Relaxed structures from a DFT study of these cases:
- Hf on Ga's site near the interface of amorphous HfO2 on amorphous InGa3Zn2O8
- Hf on Ga's site with added H near the interface of amorphous HfO2 on amorphous InGa3Zn2O8

They can include metastable forms and reference structures, such as a clean host or a free molecule. Learned potentials proposed many of the starting structures, and made any amorphous part.

A periodic cell (Ga29Hf41In10O160Zn20, charge +1), relaxed in HSE06:
260
Lattice="11 0 0 0 11 0 0 0 25.96" pbc="T T T"
Ga 0.906 4.839 0.166
O 0.664 1.297 0.327
Ga 1.861 9.315 0.532
O 4.349 10.952 0.649
O 4.564 5.741 0.703
O 0.623 7.982 0.79
O 10.318 5.809 0.927
O 3.504 8.438 0.895
Zn 4.812 1.86 0.968
In 9.787 2.403 1.084
O 7.733 9.932 1.317
Zn 7.327 0.82 1.723
O 1.878 5.461 1.656
O 7.227 5.819 1.72
Zn 7.123 7.927 1.778
In 9.806 9.785 1.823
O 1.056 10.317 1.903
Ga 1.429 1.237 2.089
O 3.182 1.971 2.143
O 6.263 2.559 2.138
Zn 5.78 4.523 2.111
Ga 4.549 9.735 2.084
Ga 0.557 6.717 2.256
O 9.079 7.737 2.315
O 0.621 2.962 2.355
In 3.516 6.722 2.423
O 9.368 0.823 2.466
O 8.94 3.679 2.533
Ga 8.947 5.561 2.532
Zn 2.657 3.792 2.635
O 5.263 8.033 2.849
O 5.815 0.002 3.004
O 1.764 7.801 3.131
O 4.265 4.857 3.324
O 3.367 10.127 3.438
O 10.651 5.71 3.526
Zn 4.098 0.973 3.649
Zn 7.622 2.814 3.624
Ga 1.543 9.608 3.694
Ga 0.215 3.987 3.88
O 10.318 9.581 3.942
O 1.195 0.667 4.036
O 8.251 6 4.306
In 10.105 0.686 4.497
O 1.966 4.132 4.518
In 9.076 7.918 4.467
Ga 6.798 10.621 4.489
Ga 5.507 7.831 4.69
O 7.142 8.848 4.663
O 3.509 6.815 4.86
O 8.066 0.927 4.987
O 10.322 2.801 4.973
O 6.606 3.566 5.014
Ga 3.498 4.971 5.106
O 3.775 1.824 5.282
Ga 7.269 5.142 5.567
O 1.619 9.248 5.551
O 5.952 6.396 5.712
In 1.945 1.158 5.926
O 5.966 0.171 6.024
Zn 5.149 2.827 6.134
Ga 2.774 7.968 6.056
O 4.575 8.68 6.263
O 9.783 7.789 6.412
O 10.748 0.194 6.56
Ga 10.548 3.201 6.737
Zn 0.048 9.22 6.711
Ga 7.508 1.081 6.837
O 4.09 4.431 6.78
O 10.891 4.987 6.765
Ga 4.71 10.378 7.025
O 8.133 5.045 7.223
O 1.132 2.45 7.322
Ga 9.537 6.222 7.304
O 3.007 10.947 7.325
Zn 5.568 7.206 7.368
O 6.39 2.342 7.556
O 9.189 2.257 7.614
O 2.071 7.381 7.653
O 8.283 10.656 7.891
Zn 1.092 5.688 8.062
Ga 9.94 0.561 8.231
O 7.125 7.704 8.36
O 5.576 10.466 8.64
Ga 4.327 4.588 8.667
O 0.522 9.781 8.67
In 7.783 3.553 8.829
Ga 7.158 9.463 8.798
Zn 2.052 2.377 8.933
O 4.502 6.599 8.853
Ga 2.315 10.265 8.87
O 10.346 6.289 8.954
O 3.941 2.813 9.235
Zn 5.581 1.524 9.277
O 6.083 4.647 9.405
O 2.463 5.315 9.426
Ga 2.835 7.328 9.401
O 3.499 9.089 9.641
O 7.446 1.725 9.804
O 2.245 0.65 10.014
O 10.07 0.727 10.065
In 6.258 6.636 10.117
Ga 0.012 9.037 10.262
O 9.361 8.345 10.413
O 9 4.173 10.599
O 1.332 7.702 10.585
O 6.553 9.021 10.589
O 1.316 2.914 10.675
Ga 4.844 9.915 10.762
Hf 9.787 6.289 10.851
O 5.037 0.729 11.027
Ga 8.411 0.903 11.06
Ga 2.002 4.613 11.086
Zn 0.801 0.583 11.272
In 3.458 1.964 11.368
O 7.892 6.518 11.353
O 0.333 5.156 11.553
In 10.48 3.18 11.83
O 3.548 4.003 11.828
O 5.024 6.681 11.829
Ga 8.032 8.588 11.778
O 0.413 9.726 11.976
O 8.411 10.385 12.093
Zn 7.841 3.987 12.258
O 4.367 9.398 12.448
O 7.883 1.933 12.531
Ga 1.195 8.041 12.534
Ga 4.727 5.109 12.64
O 10.717 1.337 12.698
O 10.495 7.169 12.76
O 2.472 0.978 12.924
O 2.178 6.443 12.975
O 6.173 4.082 13.069
Zn 5.573 8.067 13.18
Zn 9.947 10.611 13.294
O 1.056 3.606 13.421
O 9.454 4.407 13.449
O 7.493 8.119 13.461
Zn 3.219 10.264 13.641
Hf 0.345 5.479 13.735
Hf 6.991 1.134 14.157
O 1.898 8.647 14.227
Hf 1.19 1.821 14.275
O 4.349 5.286 14.488
Zn 8.346 6.89 14.666
O 8.515 0.005 14.793
Hf 3.132 6.942 14.796
O 5.182 2.022 14.856
O 4.861 8.002 15.002
Hf 5.826 3.982 15.135
O 0.277 10.963 15.114
O 10.382 2.394 15.271
O 7.652 2.652 15.255
O 1.623 5.667 15.345
O 5.915 10.636 15.266
O 10.093 5.895 15.425
O 7.332 5.308 15.517
O 2.982 10.707 15.51
O 2.35 2.484 15.722
Hf 9.169 4.056 15.69
Hf 9.66 0.797 16.159
Hf 1.366 9.532 16.229
Hf 4.518 0.731 16.334
O 7.88 7.861 16.296
Hf 6.123 8.899 16.412
O 2.539 7.723 16.651
O 10.863 8.073 16.725
O 0.041 4.048 17.046
Hf 0.659 6.216 17.032
O 5.472 4.098 17.098
Hf 1.891 3.128 17.482
O 10.227 10.379 17.517
O 8.488 4.379 17.574
O 5.434 7.326 17.622
O 4.78 9.898 17.649
O 6.014 1.273 17.666
Hf 6.847 5.753 17.779
Hf 9.093 8.53 17.816
O 9.387 1.83 17.899
O 7.469 9.808 17.906
O 2.154 10.086 17.942
O 3.544 1.929 17.989
O 2.239 5.057 18.006
Hf 3.602 8.193 18.43
O 0.978 1.676 18.536
O 8.226 6.899 18.749
Hf 5.37 2.922 18.816
Hf 10.001 3.674 18.846
O 10.742 5.801 18.868
O 1.637 7.635 19.079
Hf 6.555 0.099 19.314
Hf 10.197 0.475 19.257
Hf 2.753 0.467 19.392
O 6.098 4.884 19.414
O 10.109 8.478 19.602
O 3.814 6.557 19.705
O 7.004 2.18 19.835
Hf 1.785 5.737 19.932
O 4.728 0.971 20.029
O 0.833 3.885 20.125
O 3.42 9.512 20.078
O 8.838 4.548 20.192
O 0.849 10.808 20.248
O 8.475 10.871 20.165
O 9.93 2.144 20.448
O 4.263 3.478 20.429
Hf 9.467 6.502 20.446
Hf 0.904 8.804 20.61
O 6.244 9.806 20.953
O 2.429 1.661 21.101
Hf 4.758 5.376 21.152
O 0.403 6.787 21.299
Hf 7.671 3.322 21.361
O 8.124 7.706 21.363
Hf 0.626 2.371 21.501
O 2.667 5.585 21.741
Hf 8.182 9.649 21.844
Hf 4.454 9.072 21.861
Hf 4.276 2.041 22.009
O 6.641 4.929 21.982
O 5.356 7.209 22.014
O 10.335 9.487 21.984
O 2.345 8.433 22.108
O 9.124 5.635 22.418
O 6.282 2.167 22.518
O 4.272 10.983 22.52
O 4.273 3.989 22.893
Hf 7.274 6.68 22.947
O 8.739 2.822 22.985
O 0.503 3.519 23.091
Hf 1.688 6.771 23.087
O 0.488 0.958 23.193
O 7.276 8.713 23.509
O 8.748 10.76 23.53
Hf 10.747 10.179 23.794
Hf 9.669 4.414 23.916
O 3.205 1.714 24.017
O 0.378 8.209 23.969
O 4.333 8.932 24.003
Hf 7.147 2.193 24.43
O 3.159 6.367 24.393
O 0.355 5.791 24.497
O 5.848 5.963 24.457
Hf 1.302 2.196 24.638
Hf 3.966 10.863 24.551
O 6.118 0.305 24.68
O 8.565 6.495 24.693
Hf 4.187 4.485 24.782
O 1.961 10.267 24.938
O 8.065 3.909 25.103
Hf 7.548 9.963 25.163
Hf 4.691 7.458 25.347
O 5.454 2.997 25.4
O 2.368 3.827 25.444
Hf 10.245 7.352 25.398
O 10.718 3.478 25.514
O 9.668 9.399 25.536
Zn 7.239 5.483 25.812
O 8.252 1.254 25.891
O 6.355 8.359 25.956

A periodic cell (Ga29Hf41In10O160Zn20, charge +1), relaxed in HSE06:
260
Lattice="11 0 0 0 11 0 0 0 25.96" pbc="T T T"
O 6.257 8.409 0.02
Ga 0.863 4.857 0.151
O 0.628 1.315 0.354
Ga 1.809 9.349 0.539
O 4.514 5.748 0.723
O 4.293 10.964 0.656
Zn 4.778 1.87 0.942
O 10.284 5.842 0.927
O 0.483 8.093 0.854
O 3.435 8.443 0.905
In 9.775 2.403 1.092
O 7.728 9.933 1.305
O 1.829 5.484 1.65
Zn 7.314 0.822 1.701
O 7.185 5.82 1.706
Zn 7.08 7.935 1.76
In 9.799 9.773 1.806
O 1.069 10.356 1.939
Zn 5.693 4.552 2.038
Ga 1.419 1.25 2.101
O 3.162 1.989 2.146
O 6.215 2.584 2.125
Ga 4.498 9.732 2.075
Ga 0.523 6.746 2.257
O 9.016 7.731 2.331
O 0.599 2.965 2.381
In 3.476 6.715 2.444
O 9.347 0.823 2.472
O 8.944 3.714 2.528
Ga 8.918 5.603 2.508
Zn 2.604 3.803 2.643
O 5.211 8.029 2.862
O 5.806 0.002 2.962
O 1.748 7.814 3.131
O 4.219 4.838 3.34
Zn 7.557 2.91 3.547
O 10.628 5.736 3.535
O 3.369 10.142 3.476
Zn 4.114 0.997 3.625
Ga 1.542 9.615 3.717
Ga 0.158 3.999 3.886
O 10.31 9.576 3.932
O 1.186 0.674 4.078
O 8.226 6.01 4.298
Ga 6.776 10.589 4.438
In 10.095 0.688 4.496
In 9.06 7.925 4.469
O 1.913 4.088 4.553
Ga 5.476 7.817 4.693
O 7.108 8.824 4.676
O 3.429 6.757 4.893
O 8.066 0.83 5.009
O 10.277 2.811 4.996
O 6.659 3.526 5.067
Ga 3.453 4.921 5.132
O 3.805 1.876 5.252
Ga 7.251 5.153 5.544
O 1.593 9.209 5.572
O 5.897 6.362 5.695
In 1.986 1.225 5.908
O 5.901 0.146 5.961
Ga 2.712 7.905 6.09
Zn 5.169 2.837 6.151
O 4.528 8.624 6.268
O 9.745 7.813 6.429
O 10.69 0.183 6.579
Zn 0.03 9.232 6.723
Ga 7.446 0.982 6.782
Ga 10.557 3.198 6.754
O 4.092 4.403 6.817
O 10.854 4.992 6.831
Ga 4.667 10.334 6.979
O 8.092 5.096 7.216
O 1.149 2.457 7.316
Ga 9.517 6.253 7.331
O 2.987 10.951 7.315
Zn 5.486 7.133 7.367
O 6.428 2.283 7.567
O 9.226 2.276 7.693
O 2.041 7.34 7.71
O 8.221 10.682 7.955
Ga 9.911 0.542 8.235
Zn 1.037 5.663 8.16
O 7.058 7.657 8.345
O 5.567 10.445 8.569
In 7.811 3.589 8.714
Ga 4.266 4.542 8.729
O 0.526 9.799 8.697
Ga 7.117 9.412 8.78
O 4.457 6.513 8.88
Ga 2.329 10.252 8.875
Zn 1.994 2.362 8.972
O 10.283 6.344 8.998
Zn 5.585 1.461 9.203
O 3.917 2.743 9.22
O 6.068 4.569 9.496
O 2.381 5.237 9.514
Ga 2.804 7.273 9.462
O 3.506 9.049 9.628
O 2.262 0.631 10.041
O 9.948 0.605 10.091
O 7.32 1.99 10.06
In 6.246 6.606 10.121
Ga 0.02 9.069 10.301
O 9.361 8.421 10.509
O 1.021 2.814 10.622
O 8.878 4.234 10.598
O 1.318 7.71 10.624
O 6.567 9.034 10.572
Ga 4.842 9.843 10.772
Hf 9.733 6.306 10.901
O 5.128 0.647 10.958
Ga 8.348 0.866 11.071
Zn 0.72 0.745 11.194
Ga 1.814 4.408 11.153
In 3.579 1.881 11.327
O 7.853 6.622 11.368
Zn 7.214 3.528 11.53
O 0.203 5.098 11.626
O 3.489 3.926 11.714
O 4.956 6.694 11.776
Ga 7.995 8.625 11.833
In 10.151 3.173 12.03
O 0.441 9.762 12.005
O 8.236 10.474 12.264
Ga 4.583 5.115 12.537
O 4.415 9.329 12.451
O 8.127 2.015 12.561
Ga 1.204 8.032 12.563
O 10.823 1.355 12.808
O 10.51 7.161 12.819
O 2.702 0.919 12.916
O 6.079 4.103 12.88
O 2.195 6.444 13.014
Zn 5.596 7.983 13.204
Zn 10.109 10.536 13.299
O 1.282 3.641 13.351
O 7.502 8.113 13.519
O 9.684 4.286 13.725
Zn 3.354 10.197 13.702
Hf 0.392 5.462 13.799
Hf 7.351 0.896 14.206
Hf 1.435 1.857 14.167
O 1.947 8.645 14.241
O 4.348 5.309 14.408
O 5.634 2.083 14.748
Zn 8.422 6.885 14.695
Hf 3.146 6.949 14.833
O 8.864 10.743 14.833
Hf 5.846 4.091 14.98
O 4.868 8.001 15.012
O 0.53 0.019 15.114
O 7.483 5.14 15.337
O 6.039 10.665 15.29
O 8.338 2.202 15.385
O 1.683 5.603 15.431
O 2.855 2.375 15.546
O 10.15 5.978 15.49
O 0.071 2.478 15.624
O 3.236 10.598 15.577
Hf 9.307 4.049 15.789
Hf 9.885 0.911 16.136
Hf 4.539 1.018 16.154
Hf 1.445 9.552 16.211
O 7.787 7.712 16.372
Hf 6.107 8.92 16.477
O 2.567 7.71 16.678
O 10.903 8.146 16.719
O 5.538 4.097 16.971
O 10.982 4.225 17.138
Hf 0.691 6.289 17.094
Hf 1.798 3.103 17.167
O 10.19 10.44 17.506
O 5.93 1.3 17.605
O 8.463 4.434 17.607
O 5.379 7.288 17.6
Hf 6.866 5.793 17.787
Hf 9.105 8.546 17.785
O 7.504 9.814 17.843
O 9.468 1.912 17.9
O 3.509 2.024 17.916
O 4.923 9.822 17.934
O 2.172 10.115 17.936
O 2.201 4.909 18.056
O 1.033 1.791 18.454
Hf 3.612 8.187 18.474
Hf 5.31 2.971 18.754
O 8.216 6.944 18.794
Hf 10.007 3.733 18.92
O 10.732 5.859 18.926
O 1.608 7.6 19.037
Hf 6.391 0.03 19.216
Hf 10.056 0.481 19.258
Hf 2.679 0.573 19.315
O 6.044 4.922 19.372
O 10.104 8.538 19.567
O 3.783 6.569 19.723
O 6.911 2.197 19.782
Hf 1.749 5.702 19.943
O 4.634 0.985 19.987
O 3.244 9.514 20.124
O 8.345 10.873 20.122
O 8.802 4.595 20.248
O 0.767 10.89 20.194
O 0.699 3.943 20.288
O 9.862 2.146 20.45
O 4.257 3.496 20.424
Hf 9.45 6.558 20.48
Hf 0.935 8.859 20.557
O 6.142 9.798 20.917
O 2.377 1.695 21.098
Hf 4.728 5.389 21.16
Hf 7.594 3.31 21.31
O 0.391 6.855 21.298
O 8.076 7.745 21.375
Hf 0.559 2.328 21.52
O 2.634 5.609 21.755
Hf 8.086 9.687 21.816
Hf 4.375 9.091 21.866
O 10.278 9.529 21.945
Hf 4.229 2.051 21.979
O 6.618 4.953 21.967
O 5.296 7.226 22.024
O 2.283 8.476 22.15
O 4.239 0.004 22.524
O 6.237 2.175 22.51
O 9.109 5.724 22.49
O 8.706 2.821 22.928
O 4.235 3.995 22.886
Hf 7.217 6.719 22.958
O 0.477 3.492 23.119
Hf 1.632 6.804 23.078
O 0.441 0.958 23.214
O 7.151 8.764 23.481
O 8.669 10.783 23.506
Hf 10.67 10.183 23.758
Hf 9.667 4.376 23.857
O 3.17 1.733 24.024
O 0.331 8.232 23.978
O 4.266 8.947 24.01
Hf 7.113 2.221 24.412
O 3.093 6.373 24.41
O 0.298 5.809 24.495
O 5.781 5.983 24.462
Hf 3.927 10.882 24.553
O 6.08 0.34 24.709
Hf 1.274 2.191 24.655
O 8.44 6.68 24.748
Hf 4.137 4.497 24.764
O 8.026 3.97 25.018
O 1.927 10.302 24.953
Hf 7.493 9.959 25.145
Hf 4.618 7.473 25.346
O 5.425 3.029 25.398
Hf 10.186 7.371 25.39
O 10.674 3.495 25.521
O 2.326 3.835 25.453
O 9.605 9.433 25.501
Zn 7.21 5.514 25.792
O 8.221 1.322 25.898

A periodic cell (Ga29Hf41In10O160Zn20, net moment 1 μB), relaxed in HSE06:
260
Lattice="11 0 0 0 11 0 0 0 25.96" pbc="T T T"
O 6.369 8.379 0.025
Ga 0.915 4.833 0.19
O 0.658 1.277 0.302
Ga 1.885 9.308 0.537
O 4.487 5.828 0.632
O 4.393 10.98 0.635
O 0.633 7.985 0.793
O 10.352 5.808 0.95
O 3.541 8.476 0.87
Zn 4.903 1.894 0.977
In 9.793 2.388 1.063
O 7.798 9.929 1.32
O 1.902 5.434 1.683
Zn 7.381 0.799 1.754
O 7.194 5.726 1.826
Zn 7.135 7.897 1.785
In 9.852 9.791 1.811
O 1.096 10.324 1.907
Ga 4.563 9.716 2.048
Ga 1.46 1.222 2.064
O 3.212 1.957 2.086
O 6.374 2.443 2.218
O 0.663 2.955 2.306
Ga 0.632 6.73 2.272
O 9.079 7.706 2.288
In 3.591 6.661 2.428
O 9.408 0.847 2.507
Ga 8.992 5.613 2.525
Zn 2.651 3.747 2.602
O 9.09 3.716 2.579
Zn 6.037 4.323 2.728
O 5.278 8.01 2.866
O 5.861 10.913 2.967
O 1.869 7.838 3.06
O 4.219 4.768 3.353
O 3.416 10.159 3.424
Zn 4.222 0.977 3.543
O 10.736 5.733 3.552
Ga 1.624 9.621 3.709
Zn 7.995 2.672 3.792
Ga 0.126 3.94 3.809
O 10.377 9.565 3.893
O 1.251 0.717 4.044
O 8.335 6.05 4.32
In 9.162 7.939 4.471
Ga 6.84 10.64 4.466
In 10.179 0.618 4.559
O 1.901 3.817 4.606
O 6.656 3.733 4.739
Ga 5.607 7.922 4.688
O 7.232 8.876 4.656
O 3.296 6.636 4.891
O 8.083 0.962 4.985
O 10.2 2.803 4.955
O 4.016 1.958 5.113
Ga 3.389 4.843 5.121
Ga 7.299 5.234 5.543
O 1.586 9.171 5.529
In 2.122 1.647 5.72
O 5.909 6.416 5.652
O 5.991 0.119 6.008
Zn 5.321 2.958 6.034
Ga 2.708 7.874 6.039
O 4.519 8.66 6.18
O 9.777 7.804 6.442
O 10.585 0.132 6.58
Ga 10.483 3.202 6.733
Zn 0.061 9.229 6.735
O 4.084 4.372 6.78
O 10.85 4.987 6.753
Ga 7.497 1.039 6.862
Ga 4.63 10.393 6.933
O 2.966 0.091 7.199
O 8.1 5.058 7.205
O 1.095 2.476 7.288
Ga 9.518 6.233 7.31
Zn 5.474 7.183 7.332
O 6.418 2.38 7.481
O 9.168 2.26 7.653
O 1.994 7.375 7.668
O 8.215 10.655 7.957
Zn 1.053 5.66 8.066
Ga 9.899 0.533 8.259
O 7.042 7.695 8.316
O 5.486 10.481 8.574
Ga 4.276 4.568 8.67
O 0.495 9.824 8.68
Ga 2.297 10.341 8.744
In 7.755 3.567 8.829
O 4.438 6.598 8.841
Ga 7.048 9.452 8.764
Zn 1.996 2.358 8.918
O 10.311 6.272 8.968
Zn 5.508 1.503 9.217
O 3.899 2.786 9.235
O 6.035 4.646 9.393
O 2.427 5.285 9.42
Ga 2.779 7.349 9.391
O 3.43 9.122 9.574
O 7.345 1.754 9.79
O 2.218 0.645 9.996
O 10.001 0.741 10.097
In 6.207 6.634 10.092
Ga 0.005 9.045 10.261
O 9.35 8.351 10.435
O 8.966 4.18 10.615
O 1.301 7.703 10.605
O 6.47 8.993 10.557
O 1.252 2.889 10.67
Ga 4.758 9.898 10.739
Hf 9.761 6.294 10.864
O 5.013 0.698 11.016
Ga 8.315 0.917 11.025
Ga 1.956 4.577 11.069
Zn 0.763 0.597 11.246
O 7.853 6.524 11.325
In 3.444 1.946 11.35
O 0.307 5.152 11.565
Ga 7.97 8.59 11.743
O 3.503 3.986 11.83
O 4.994 6.66 11.826
In 10.427 3.167 11.852
O 0.364 9.737 11.992
O 8.28 10.405 12.074
Zn 7.807 4.023 12.254
O 4.287 9.353 12.422
O 7.888 1.959 12.522
Ga 4.687 5.092 12.638
Ga 1.162 8.053 12.553
O 10.721 1.325 12.726
O 10.47 7.168 12.783
O 2.472 0.983 12.932
O 2.154 6.46 12.994
O 6.143 4.076 13.071
Zn 5.54 8.058 13.159
Zn 9.868 10.623 13.207
O 1.034 3.61 13.424
O 7.462 8.114 13.438
O 9.425 4.425 13.466
Zn 3.203 10.268 13.637
Hf 0.338 5.482 13.742
Hf 7.003 1.139 14.148
O 1.875 8.658 14.245
Hf 1.19 1.827 14.277
O 4.333 5.283 14.494
Zn 8.338 6.899 14.648
O 8.556 0.022 14.763
Hf 3.124 6.946 14.798
O 5.19 2.017 14.858
O 4.858 8.005 14.997
Hf 5.818 3.985 15.139
O 0.332 0.015 15.2
O 7.647 2.659 15.249
O 10.374 2.416 15.272
O 5.951 10.639 15.274
O 1.621 5.666 15.354
O 10.093 5.9 15.441
O 7.319 5.318 15.525
O 3.021 10.687 15.516
O 2.355 2.495 15.724
Hf 9.164 4.065 15.692
Hf 9.682 0.804 16.159
Hf 1.385 9.538 16.236
Hf 4.538 0.725 16.341
O 7.906 7.902 16.266
Hf 6.127 8.892 16.407
O 2.553 7.718 16.659
O 10.877 8.085 16.737
Hf 0.662 6.223 17.038
O 0.046 4.05 17.057
O 5.471 4.085 17.108
Hf 1.895 3.131 17.484
O 10.191 10.38 17.541
O 8.484 4.376 17.582
O 5.445 7.316 17.618
O 4.782 9.888 17.645
O 6.024 1.264 17.681
Hf 6.842 5.737 17.796
Hf 9.091 8.533 17.82
O 9.401 1.839 17.903
O 7.452 9.787 17.934
O 3.55 1.928 17.992
O 2.247 5.059 18.01
O 2.161 10.09 17.953
Hf 3.613 8.192 18.436
O 0.985 1.676 18.542
O 8.225 6.897 18.743
Hf 5.371 2.913 18.832
Hf 10.004 3.682 18.851
O 10.742 5.806 18.869
O 1.646 7.636 19.08
Hf 6.563 0.096 19.333
Hf 10.2 0.485 19.265
Hf 2.758 0.473 19.401
O 6.105 4.872 19.43
O 10.109 8.472 19.609
O 3.827 6.563 19.719
O 7.013 2.178 19.844
Hf 1.791 5.739 19.932
O 4.734 0.976 20.032
O 0.835 3.89 20.121
O 3.428 9.516 20.082
O 8.844 4.556 20.205
O 8.484 10.871 20.178
O 0.853 10.809 20.252
O 4.271 3.483 20.447
O 9.929 2.153 20.459
Hf 9.468 6.51 20.454
Hf 0.908 8.805 20.611
O 6.254 9.812 20.98
O 2.432 1.675 21.105
Hf 4.759 5.382 21.184
O 0.405 6.786 21.294
Hf 7.672 3.329 21.368
O 8.117 7.702 21.369
Hf 0.628 2.384 21.508
O 2.663 5.576 21.737
Hf 4.455 9.08 21.873
Hf 8.199 9.642 21.857
Hf 4.274 2.058 22.031
O 6.652 4.935 21.995
O 5.363 7.215 22.043
O 10.349 9.482 21.988
O 2.341 8.434 22.109
O 9.139 5.655 22.44
O 4.271 0 22.518
O 6.285 2.176 22.521
O 4.283 4.01 22.916
O 8.731 2.85 23.004
Hf 7.296 6.671 22.985
O 0.502 3.531 23.096
Hf 1.682 6.767 23.087
O 0.499 0.964 23.187
O 7.333 8.694 23.544
O 8.771 10.763 23.529
Hf 10.771 10.176 23.8
O 3.21 1.726 24.016
Hf 9.656 4.435 23.959
O 0.372 8.197 23.973
O 4.348 8.961 23.991
O 3.183 6.391 24.337
Hf 7.159 2.187 24.433
O 0.364 5.792 24.518
O 5.886 5.958 24.481
Hf 1.307 2.206 24.632
Hf 3.975 10.876 24.559
O 6.142 0.308 24.66
O 8.572 6.419 24.75
Hf 4.196 4.513 24.821
O 1.969 10.259 24.934
O 8.09 3.872 25.174
Hf 7.576 9.979 25.181
Hf 4.71 7.472 25.335
O 5.481 3.013 25.397
O 2.374 3.836 25.449
Hf 10.243 7.346 25.416
O 10.733 3.478 25.517
O 9.693 9.399 25.529
O 8.281 1.221 25.875
Zn 7.168 5.387 25.914
